Relaxed surfaces of NHfTa (P3m1)

Miller indices refer to the conventional cell with roughly a = 3.1 Å, c = 5.0 Å. A slab's termination, or an adsorbate's site, needn't be the most stable one. Unless it was free, the lattice is the bulk crystal's, which may come from another functional.

A (01-11) slab (7 Hf, 7 N and 7 Ta atoms), relaxed in PBEsol with the first 9 atoms held:
21
Lattice="3.1274 0 0 -1.5637 5.6677 0 0 0 29.658" pbc="T T F"
Ta 1.564 1.076 12.258
N 0 2.585 12.465
Hf 1.564 4.151 12.641
Ta 0 2.371 14.637
N 1.564 3.879 14.844
Hf 0 5.445 15.021
Ta 1.564 3.665 17.017
N 0 5.174 17.224
Hf 0 1.072 17.4
N 1.564 5.608 7.597
Ta 0 4.206 7.699
Hf 1.564 1.474 7.869
Ta 1.564 5.459 9.916
N 1.564 1.289 10.073
Hf 0 2.852 10.257
Ta 0 4.933 19.382
N 0 0.797 19.589
Hf 1.564 2.383 19.773
Ta 0 0.686 21.68
N 1.564 2.105 22.09
Hf 0 3.657 22.111

A (01-12) slab (9 Hf, 9 N and 9 Ta atoms), relaxed in PBEsol with the first 11 atoms held:
27
Lattice="3.1274 0 0 0 7.3572 0 0 0 30.2938" pbc="T T F"
Ta 1.564 2.491 11.797
Hf 0 0.161 12.998
N 1.564 5.98 13.338
Ta 0 4.485 13.63
Hf 1.564 2.155 14.831
N 0 0.617 15.171
Ta 1.564 6.479 15.463
Hf 0 4.149 16.664
N 1.564 2.611 17.003
Ta 0 1.116 17.295
Hf 1.564 6.143 18.497
Hf 1.564 1.436 7.599
N 0 7.245 7.786
Ta 1.564 5.937 8.29
Hf 0 3.517 9.305
N 1.564 1.996 9.696
Ta 0 0.53 10.003
Hf 1.564 5.521 11.168
N 0 3.976 11.491
N 0 4.595 18.844
Ta 1.564 3.104 19.128
Hf 0 0.8 20.308
N 1.564 6.589 20.606
Ta 0 5.06 20.975
Hf 1.564 2.731 22.181
N 0 1.227 22.608
Ta 1.564 7.103 22.568
